Relaxed surfaces of DyLaAl2O6 (Pmn21)

Miller indices refer to the conventional cell with roughly a = 7.5 Å, b = 5.3 Å, c = 5.3 Å. A slab's termination, or an adsorbate's site, needn't be the most stable one. Unless it was free, the lattice is the bulk crystal's, which may come from another functional.

A (010) slab (8 Al, 4 Dy, 4 La and 24 O atoms), relaxed in r2SCAN:
40
Lattice="5.296 0 0 0 7.4859 0 0 0 25.9312" pbc="T T F"
O 1.635 1.673 8.019
O 1.635 5.812 8.019
La 2.565 3.743 8.546
O 4.857 0 8.842
O 0.109 3.743 8.851
Al 0.135 1.779 9.031
Al 0.135 5.707 9.031
Dy 2.626 0 9.135
O 3.804 2.107 10.02
O 3.804 5.379 10.02
O 1.106 1.713 10.55
O 1.106 5.773 10.55
Dy 5.17 3.743 11.279
O 2.882 0 11.471
Al 2.627 1.879 11.619
Al 2.627 5.607 11.619
O 2.22 3.743 11.662
La 5.285 0 11.831
O 4.184 2.179 12.69
O 4.184 5.307 12.69
O 1.536 1.564 13.241
O 1.536 5.922 13.241
La 2.637 3.743 14.1
O 4.868 0 14.269
Al 5.275 1.864 14.312
Al 5.275 5.622 14.312
O 0.234 3.743 14.46
Dy 2.522 0 14.652
O 3.754 2.03 15.381
O 3.754 5.456 15.381
O 1.156 1.636 15.912
O 1.156 5.85 15.912
Dy 5.274 3.743 16.796
Al 2.783 1.964 16.9
Al 2.783 5.522 16.9
O 2.757 0 17.08
O 2.209 3.743 17.09
La 5.213 0 17.386
O 4.283 2.07 17.912
O 4.283 5.416 17.912

A (010) slab (8 Al, 4 Dy, 4 La and 24 O atoms), relaxed in r2SCAN:
40
Lattice="5.296 0 0 0 7.4859 0 0 0 26.1149" pbc="T T F"
O 1.047 1.899 8.089
O 1.047 5.587 8.089
O 2.923 0 8.844
La 0.044 0 8.941
Dy 0.21 3.743 8.96
Al 2.511 1.798 9.183
O 2.416 3.743 9.225
Al 2.511 5.688 9.183
O 4.164 2.079 10.06
O 4.164 5.407 10.06
O 1.538 1.528 10.694
O 1.538 5.958 10.694
La 2.685 3.743 11.627
O 4.863 0 11.696
Al 5.261 1.813 11.651
O 0.224 3.743 11.676
Al 5.261 5.673 11.651
Dy 2.612 0 12.047
O 3.833 2.058 12.89
O 3.833 5.428 12.89
O 1.185 1.685 13.225
O 1.185 5.801 13.225
Dy 5.26 3.743 14.068
O 2.872 0 14.439
O 2.215 3.743 14.419
La 0.037 0 14.488
Al 2.613 1.93 14.464
Al 2.613 5.556 14.464
O 4.186 2.215 15.421
O 4.186 5.271 15.421
O 1.516 1.664 16.055
O 1.516 5.822 16.055
O 5.064 0 16.89
Al 5.159 1.945 16.931
Al 5.159 5.541 16.931
Dy 2.858 0 17.154
La 2.692 3.743 17.174
O 0.275 3.743 17.271
O 3.695 1.844 18.026
O 3.695 5.642 18.026

A (211) slab (16 Al, 8 Dy, 8 La and 48 O atoms), relaxed in r2SCAN with the first 32 atoms held:
80
Lattice="7.5144 0 0 0.0493 10.6067 0 0 0 25.9921" pbc="T T F"
O 2.794 1.899 11.45
Dy 2.937 10.068 11.566
Al 0.897 1.962 11.714
Al 4.682 1.985 11.697
O 2.816 6.875 11.677
Al 0.949 7.285 11.694
Al 4.679 7.268 11.717
La 6.654 9.965 11.669
Dy 2.604 4.548 11.782
La 6.507 4.576 11.755
O 6.576 7.532 11.78
O 6.549 2 12.107
O 1.163 0.426 12.819
O 4.394 3.527 12.799
O 4.365 8.793 12.836
O 0.796 5.778 12.869
O 1.177 3.202 13.123
O 4.528 0.804 13.199
O 4.945 6.157 13.249
O 1.064 8.408 13.22
O 6.576 9.844 14.102
Dy 6.67 7.406 14.218
O 6.549 4.213 14.329
Al 4.682 4.623 14.346
La 2.872 7.303 14.32
Al 0.949 9.93 14.349
La 2.725 1.914 14.406
Dy 6.337 1.886 14.434
Al 0.897 4.607 14.368
O 2.794 4.87 14.432
Al 4.679 9.907 14.365
O 2.816 9.945 14.759
O 0.946 2.97 8.026
O 4.864 1.018 8.053
O 4.762 6.33 8.08
O 0.903 8.195 8.102
O 6.549 4.505 8.848
La 2.826 1.995 8.928
Dy 6.575 2.119 8.911
La 2.787 7.232 8.997
O 6.548 9.644 9.03
O 2.817 10.094 9.031
Al 0.869 4.434 9.118
Al 4.75 4.842 9.148
Dy 6.497 7.299 9.064
Al 0.918 9.691 9.118
Al 4.775 10.148 9.103
O 2.816 4.649 9.188
O 0.624 0.812 10.037
O 4.852 3.122 10.086
O 0.713 6.105 10.068
O 4.58 8.475 10.126
O 4.774 0.482 10.637
O 0.844 3.456 10.631
O 4.895 5.825 10.621
O 1.19 8.816 10.684
O 4.914 8.362 15.344
O 0.634 0.862 15.356
O 4.572 3.091 15.384
O 0.614 6.134 15.378
O 4.891 0.529 15.863
O 1.121 3.445 16.036
O 4.77 5.771 16.002
O 0.834 8.742 15.994
Al 0.888 1.751 16.925
Al 4.611 2.182 16.937
Dy 2.833 4.754 16.937
Al 0.859 7.065 16.909
O 2.798 7.216 16.859
Al 4.713 7.472 16.9
O 2.821 1.64 16.956
Dy 2.729 9.912 17.033
O 6.536 2.106 17.113
La 6.573 4.617 17.17
La 6.537 9.893 17.213
O 6.54 7.304 17.303
O 1.046 5.592 17.95
O 4.485 8.973 17.927
O 0.909 0.274 17.992
O 4.444 3.661 17.952

A (210) slab (16 Al, 8 Dy, 8 La and 48 O atoms), relaxed in r2SCAN:
80
Lattice="5.296 0 0 0 13.0273 0 0 0 27.6187" pbc="T T F"
O 2.872 9.752 7.442
O 1.928 3.271 7.785
La 2.566 11.744 8.266
Dy 2.666 5.133 8.635
O 4.814 5.223 8.573
Al 2.691 8.549 8.635
O 0.249 11.614 8.594
O 4.059 1 8.749
Al 2.664 2.04 8.737
O 1.614 7.178 8.921
O 4.217 7.967 9.332
O 1.444 1.015 9.512
Al 0.021 6.495 9.802
La 0.102 3.187 9.88
Al 5.208 12.966 9.858
O 3.04 3.227 10.042
O 2.176 9.661 10.014
Dy 5.24 9.928 10.017
O 3.757 11.826 10.443
O 1.292 5.167 10.595
O 3.895 5.621 10.939
O 1.158 11.923 11.037
O 4.83 1.053 11.441
O 0.305 7.501 11.509
La 2.664 7.571 11.522
Al 2.602 10.797 11.548
Dy 2.56 0.803 11.639
Al 2.68 4.271 11.562
O 4.11 9.7 11.964
O 1.497 2.868 12.103
O 4.167 3.536 12.451
O 1.479 9.748 12.63
Dy 5.237 5.529 12.875
Al 5.275 2.121 12.983
Al 0.009 8.647 13.028
O 2.914 11.968 12.991
O 2.218 5.339 13.067
La 5.285 11.842 13.119
O 3.935 7.448 13.58
O 1.228 0.821 13.68
O 3.876 1.207 13.939
O 1.287 7.607 14.039
La 2.637 3.214 14.5
O 0.266 3.088 14.628
Al 2.657 6.409 14.591
O 4.866 9.717 14.552
Al 2.627 12.935 14.635
Dy 2.589 9.527 14.744
O 4.127 5.308 14.989
O 1.519 11.519 15.168
O 4.145 12.188 15.515
O 1.462 5.355 15.655
Dy 5.208 1.226 15.979
Al 5.25 4.259 16.07
La 0.016 7.484 16.097
O 2.953 7.554 16.109
Al 0.032 10.784 16.057
O 2.182 0.975 16.178
O 3.806 3.133 16.582
O 1.247 9.435 16.68
O 3.94 9.889 17.024
O 1.109 3.229 17.176
Dy 2.592 5.128 17.602
O 4.824 5.395 17.605
O 0.392 11.828 17.577
La 2.75 11.869 17.739
Al 2.56 2.089 17.761
Al 2.669 8.561 17.817
O 4.092 1.014 18.107
O 1.569 7.089 18.286
O 4.262 7.877 18.698
O 1.411 1.028 18.87
Al 0.016 13.016 18.881
O 2.897 3.442 19.025
Al 0.043 6.507 18.983
O 2.166 9.832 19.045
Dy 0.018 9.923 18.984
La 5.214 3.311 19.353
O 4.576 11.785 19.834
O 0.224 5.304 20.176

A (001) slab (8 Al, 4 Dy, 4 La and 24 O atoms), relaxed in r2SCAN with the first 16 atoms held:
40
Lattice="5.3309 0 0 0 7.4859 0 0 0 25.9558" pbc="T T F"
O 3.96 0 11.176
Dy 1.115 3.743 11.541
La 1.419 0 11.616
Al 3.979 1.869 11.603
Al 3.979 5.617 11.603
O 4.095 3.743 11.883
O 0.093 1.638 12.84
O 0.093 5.848 12.84
O 2.851 1.568 13.116
O 2.851 5.918 13.116
O 1.37 3.743 13.824
Dy 4.215 0 14.189
Al 1.352 1.874 14.251
La 3.912 3.743 14.264
Al 1.352 5.612 14.251
O 1.236 0 14.531
O 3.068 1.694 8.07
O 3.068 5.792 8.07
O 1.259 3.743 8.572
La 3.991 3.743 8.724
O 1.102 0 8.974
Dy 4.144 0 8.952
Al 1.537 1.91 9.034
Al 1.537 5.576 9.034
O 5.243 2.057 10.092
O 5.243 5.429 10.092
O 2.455 2.15 10.574
O 2.455 5.336 10.574
O 5.19 2.056 15.35
O 5.19 5.43 15.35
O 2.489 2.108 15.823
O 2.489 5.378 15.823
O 3.911 0 16.702
Al 4.131 1.93 16.807
Al 4.131 5.556 16.807
La 1.3 0 17.007
Dy 1.086 3.743 16.969
O 3.977 3.743 17.122
O 0.297 1.865 17.887
O 0.297 5.621 17.887

A (111) slab (16 Al, 8 Dy, 8 La and 48 O atoms), relaxed in r2SCAN with the first 30 atoms held:
80
Lattice="7.5144 0 0 -3.7325 8.3758 0 0 0 28.9419" pbc="T T F"
Al 0.9 5.423 12.05
Al 4.63 5.414 12.077
O -0.987 5.684 12.054
O 0.746 1.437 12.172
O 2.767 5.028 12.164
O -3.198 7.215 12.656
La -1.057 2.872 12.966
Dy 2.555 2.854 13.001
O 1.015 6.971 13.142
O 2.745 0.237 13.524
O 0.746 4.365 13.642
Al 4.633 0.396 13.731
Al 0.848 0.38 13.754
O 4.896 4.845 13.882
O 6.499 0.54 14.115
O 4.345 2.208 14.288
Dy -0.894 6.337 14.406
La 2.823 6.272 14.536
O 1.128 2.002 14.699
O -2.619 7.648 15.289
Al 0.848 3.729 15.435
Al 4.633 3.737 15.408
O 2.745 3.999 15.412
O -1.015 3.343 15.522
O 0.746 8.127 15.53
O 0.534 5.529 16.014
La 2.676 1.186 16.323
Dy 6.287 1.169 16.359
O 4.748 5.286 16.5
O 2.745 6.927 16.882
O 3.956 7.795 7.448
La 6.692 1.331 7.877
O 1.624 5.835 7.972
O 0.634 2.916 8.687
O 4.832 3.18 8.776
O -0.981 6.673 8.831
Al -2.662 7.235 8.789
Al 0.764 7.001 8.852
O 4.815 0.345 9.169
La 2.651 4.41 9.296
Dy -1.108 4.416 9.704
O 0.882 0.302 9.826
O 4.34 6.073 10.088
Al 4.655 2.086 10.302
O 6.502 1.89 10.352
Al 0.854 2.108 10.385
O 2.784 2.142 10.606
O 1.157 6.529 10.561
O 0.651 3.871 11.043
La -0.93 8.025 11.233
Dy 2.802 8.052 11.164
O 4.914 3.713 11.34
O 4.791 0.952 11.926
O 4.477 2.639 16.938
Al -2.879 7.109 17.109
Al 0.843 7.06 17.111
O 1.068 3.171 17.25
O -1.025 7.223 17.48
O 0.553 0.501 17.66
Dy 2.808 4.58 17.659
La -0.973 4.578 17.914
O 4.812 0.292 18.054
O 1.163 5.851 18.531
O 6.456 2.322 18.696
O 2.662 1.743 18.778
Al 0.831 2.072 18.842
Al 4.502 2.064 18.817
O 4.275 3.874 19.156
O -2.843 6.507 19.176
Dy -1.223 8.076 19.706
La 2.557 7.942 19.769
O 0.648 3.723 19.997
Al 1.063 5.409 20.3
O 0.587 0.976 20.382
Al 4.33 5.149 20.377
O 4.889 1.403 20.507
O 0.223 6.869 20.715
O 2.718 5.644 20.836
Dy -1.04 2.739 21.062
O -1.893 4.623 21.372
